Trigonal Pd3AuSn6 from first principles

The starting structure is a guess, made by putting other elements into another crystal's structure, and relaxing or resizing it with learned potentials.

How was it computed?
Structure relaxed by r2SCAN in our DFT code. Relaxed separately: PBEsol (our DFT code) and the machine-learned potential PET-OMAD-S.

Computing times, on virtual CPUs of a shared Intel Xeon server
Method | k-points | One run
r2SCAN (our DFT code) | 9×9×9 | 2.5 min on 2 CPUs
r2SCAN (VASP) | 9×9×9 | not given
PBEsol (our DFT code) | 9×9×9 | 1.9 min on 2 CPUs
TM (VASP) | 9×9×9 | not given
r2SCAN+SOC (our DFT code) | 9×9×9 | 3.3 min on 4 CPUs
HSE06 (our DFT code) | 9×9×9 | 2.7 min on 16 CPUs
PET-OMAD-S | n/a | under 1 s on 1 CPU
One run is the wall time to compute the 10-atom cell from scratch, at fixed geometry with those k-points, plus any analysis of its bands, orbitals and charges, which differs between methods.

The density of states is a broadened average over interpolated bands, and can be 20% or more from the value at the Fermi level itself.

What does the calculation predict?
Property | r2SCAN | PBEsol | PET-OMAD-S
Formation energy (eV/atom) | −0.335 | −0.413 | −0.416
Volume per atom (Å³) | 22.20 | 21.80 | 21.72
Bulk modulus (GPa) | n/a | 97 | 89
Density of states at E_F (states/eV per atom) | 0.33 | 0.34 | n/a
Highest phonon at Γ (cm⁻¹) | n/a | 178 | 177

It has no band gap in r2SCAN. It has none in HSE06 either.

What is known of its stability?
At 0 K, PBEsol finds no imaginary vibration at the zone centre.

Where are the atoms?
data_Pd3AuSn6
_symmetry_space_group_name_H-M 'R-3m'
_symmetry_Int_Tables_number 166
_cell_length_a 4.416
_cell_length_b 4.416
_cell_length_c 39.434
_cell_angle_alpha 90
_cell_angle_beta 90
_cell_angle_gamma 120
loop_
_atom_site_label
_atom_site_fract_x
_atom_site_fract_y
_atom_site_fract_z
Pd1 0 0 0
Pd2 0 0 0.43
Sn1 0 0 0.073
Sn2 0 0 0.203
Sn3 0 0 0.3601
Au1 0 0 0.5